Relaxed crystal structures

BaLu2Se4 (Pnma), relaxed in r2SCAN+rVV10:
{"group": "Pnma", "cell": {"a": 12.612, "b": 4.1, "c": 14.859}, "sites": [["Ba", "4c", 0.7603, 0.25, 0.6661], ["Lu", "4c", 0.4204, 0.25, 0.0989], ["Lu", "4c", 0.4381, 0.25, 0.6086], ["Se", "4c", 0.2054, 0.25, 0.1575], ["Se", "4c", 0.1239, 0.25, 0.4749], ["Se", "4c", 0.5255, 0.25, 0.7835], ["Se", "4c", 0.4142, 0.25, 0.4242]]}

CaSc2Se4 (Pnma), relaxed in r2SCAN+rVV10:
{"group": "Pnma", "cell": {"a": 12.076, "b": 3.88, "c": 14.048}, "sites": [["Ca", "4c", 0.76, 0.25, 0.6697], ["Sc", "4c", 0.4128, 0.25, 0.0945], ["Sc", "4c", 0.4451, 0.25, 0.6125], ["Se", "4c", 0.2013, 0.25, 0.1676], ["Se", "4c", 0.126, 0.25, 0.4643], ["Se", "4c", 0.5352, 0.25, 0.7854], ["Se", "4c", 0.4053, 0.25, 0.4257]]}

SrSc2Se4 (Cmcm), relaxed in r2SCAN+rVV10:
{"group": "Cmcm", "cell": {"a": 3.958, "b": 12.886, "c": 13.447}, "sites": [["Sr", "4c", 0, 0.3893, 0.25], ["Sc", "8f", 0, 0.1349, 0.0669], ["Se", "4c", 0, 0.0654, 0.25], ["Se", "8f", 0, 0.2311, 0.6115], ["Se", "4b", 0, 0.5, 0]]}

SrSc2Se4 (Pnma), relaxed in r2SCAN+rVV10:
{"group": "Pnma", "cell": {"a": 13.108, "b": 3.936, "c": 13.465}, "sites": [["Sr", "4c", 0.1341, 0.25, 0.9103], ["Sc", "4c", 0.1568, 0.75, 0.1945], ["Sc", "4c", 0.0991, 0.75, 0.5783], ["Se", "4c", 0.0415, 0.25, 0.1232], ["Se", "4c", 0.2691, 0.75, 0.0274], ["Se", "4c", 0.2866, 0.25, 0.2516], ["Se", "4c", 0.0369, 0.75, 0.3793]]}
